Relaxed surfaces of MgSnO3 (R-3)

Miller indices refer to the conventional cell with roughly a = 5.2 Å, c = 13.9 Å. A slab's termination, or an adsorbate's site, needn't be the most stable one. Unless it was free, the lattice is the bulk crystal's, which may come from another functional.

A (0001) slab with H added as an adsorbate (1 H, 4 Mg, 12 O and 4 Sn atoms), relaxed in r2SCAN with the first 11 atoms held:
21
Lattice="5.2651 0 0 -2.6325 4.5597 0 0 0 23.0667" pbc="T T F"
Mg 0 0 6.463
O 1.87 0.07 6.763
O 4.27 1.585 6.763
O 1.758 2.905 6.763
Sn 0 3.04 7.719
Sn 2.633 1.52 8.049
O 0.834 1.651 9.064
O -1.619 3.012 9.064
O 0.785 4.456 9.064
Mg 0 0 9.964
Mg 0 3.04 10.603
O -1.065 4.371 11.593
O -0.629 1.431 11.673
O 1.569 3.281 11.8
Sn 2.621 1.535 12.389
Sn -2.555 4.518 13.046
Mg 0.051 2.934 13.41
O 1.097 1.395 13.919
O 3.443 2.848 13.853
O 3.512 0.039 14.062
H 3.359 0.608 14.828

A (0001) slab (4 Mg, 12 O and 4 Sn atoms), relaxed in r2SCAN with the first 11 atoms held:
20
Lattice="5.2651 0 0 -2.6325 4.5597 0 0 0 23.0667" pbc="T T F"
Mg 0 0 6.463
O 1.87 0.07 6.763
O 4.27 1.585 6.763
O 1.758 2.905 6.763
Sn 0 3.04 7.719
Sn 2.633 1.52 8.049
O 0.834 1.651 9.064
O -1.619 3.012 9.064
O 0.785 4.456 9.064
Mg 0 0 9.964
Mg 0 3.04 10.603
O 1.62 0.026 11.502
O 4.432 1.387 11.501
O 1.847 3.142 11.503
Sn 2.634 1.518 12.518
Sn -2.632 4.558 12.847
O 3.508 0.133 13.804
O 0.997 1.452 13.805
O 3.396 2.968 13.804
Mg 0.001 3.037 14.102

A (0001) slab (4 Mg, 12 O and 4 Sn atoms), relaxed in HSE06+D4 with the first 11 atoms held:
20
Lattice="5.2651 0 0 -2.6325 4.5597 0 0 0 23.0667" pbc="T T F"
Mg 0 0 6.463
O 1.87 0.07 6.763
O 4.27 1.585 6.763
O 1.758 2.905 6.763
Sn 0 3.04 7.719
Sn 2.633 1.52 8.049
O 0.834 1.651 9.064
O -1.619 3.012 9.064
O 0.785 4.456 9.064
Mg 0 0 9.964
Mg 0 3.04 10.603
O 1.619 0.029 11.489
O 4.43 1.387 11.489
O 1.849 3.143 11.489
Sn 2.633 1.52 12.487
Sn 0 0 12.824
O 3.506 0.132 13.763
O 0.994 1.457 13.763
O 3.398 2.97 13.763
Mg 0 3.04 14.046

A (0001) slab with H added as an adsorbate (1 H, 4 Mg, 12 O and 4 Sn atoms, net moment 1 μB), relaxed in HSE06+D4 with the first 11 atoms held:
21
Lattice="5.2651 0 0 -2.6325 4.5597 0 0 0 23.0667" pbc="T T F"
Mg 0 0 6.463
O 1.87 0.07 6.763
O 4.27 1.585 6.763
O 1.758 2.905 6.763
Sn 0 3.04 7.719
Sn 2.633 1.52 8.049
O 0.834 1.651 9.064
O -1.619 3.012 9.064
O 0.785 4.456 9.064
Mg 0 0 9.964
Mg 0 3.04 10.603
O -1.156 4.308 11.528
O -0.593 1.437 11.67
O 1.491 3.298 11.841
Sn 2.598 1.541 12.344
Sn -2.571 4.51 13.02
Mg 0.042 2.916 13.386
O 3.427 2.843 13.81
O 1.09 1.368 13.89
O 3.518 0.026 14.042
H 3.349 0.609 14.787
